Relaxed point defects in Nb2O5 (C2/c)

Each is one defect in a periodic cell, named by the atoms that it adds and removes. Nearby atoms may have rearranged, and its site needn't be the most stable one. Unless it was free, the lattice is the bulk crystal's, which may come from another functional.

One interstitial Ga atom (GaNb20O50, charge +3), loosely relaxed in r2SCAN:
71
Lattice="6.3972 -7.3395 0.0292 -7.8236 -2.4465 5.3641 -4.9709 -7.3395 -5.4226" pbc="T T T"
Nb -0.742 -13.558 -4.077
O -5.345 -6.894 -4.079
Nb -3.571 -11.115 -4.024
Nb -3.555 -6.177 -4.041
O -1.739 -15.078 -3.421
O -1.729 -10.197 -3.377
O -4.253 -9.534 -2.858
O 2.146 -11.98 -2.844
O -7.023 -10.094 -2.519
O -0.661 -12.584 -2.438
O -0.735 -7.668 -2.446
O -3.21 -11.867 -2.014
O 3.164 -9.435 -1.984
O -3.257 -6.992 -1.985
Nb -4.219 -13.425 -1.354
Nb -1.488 -10.777 -1.396
Nb -7.954 -8.755 -1.415
Nb -4.298 -8.522 -1.355
O -6.112 -7.745 -1.395
O 0.329 -5.346 -1.355
O -5.99 -12.7 -1.318
Nb 2.162 -10.957 -1.331
O 0.347 -10.259 -1.348
Nb -1.443 -6.119 -1.298
Nb 2.095 -6.093 -1.322
Ga -6.71 -6.057 -0.794
O -2.237 -14.285 -0.733
O -8.853 -11.874 -0.698
O -2.488 -4.556 -0.659
O -2.48 -9.359 -0.641
O 3.928 -6.965 -0.647
O -4.837 -14.967 -0.174
O -4.991 -10.048 -0.192
O 1.388 -7.64 -0.197
O -5.055 -5.266 -0.23
O 1.392 -2.758 -0.137
O -1.377 -11.969 0.082
O -7.816 -14.391 0.229
O -7.821 -9.514 0.222
O -1.442 -2.165 0.197
O -1.444 -7.051 0.261
O -3.888 -12.586 0.7
O -10.345 -10.173 0.703
O -3.976 -7.705 0.724
O 2.443 -5.278 0.731
O -3.979 -2.841 0.7
O -6.741 -6.747 1.183
O -6.752 -11.785 1.335
Nb -4.985 -11.033 1.345
Nb 1.388 -8.618 1.339
Nb -2.12 -3.689 1.301
Nb -8.538 -11.053 1.354
O -0.389 -9.343 1.368
Nb -2.15 -8.586 1.429
Nb -8.634 -6.156 1.42
O -0.377 -4.489 1.353
Nb -4.85 -6.161 1.503
O -3.175 -10.149 2.036
O -9.551 -7.718 2.027
O -3.167 -5.23 2.027
O -5.699 -9.507 2.497
O 0.742 -7.084 2.546
O -5.72 -4.607 2.533
O -8.501 -5.152 2.91
O -2.152 -7.599 2.956
O -4.679 -6.973 3.409
O -4.698 -2.109 3.404
Nb -2.856 -10.932 4.052
O -1.086 -10.204 4.103
Nb -2.81 -6.063 4.133
Nb -5.751 -3.708 4.107
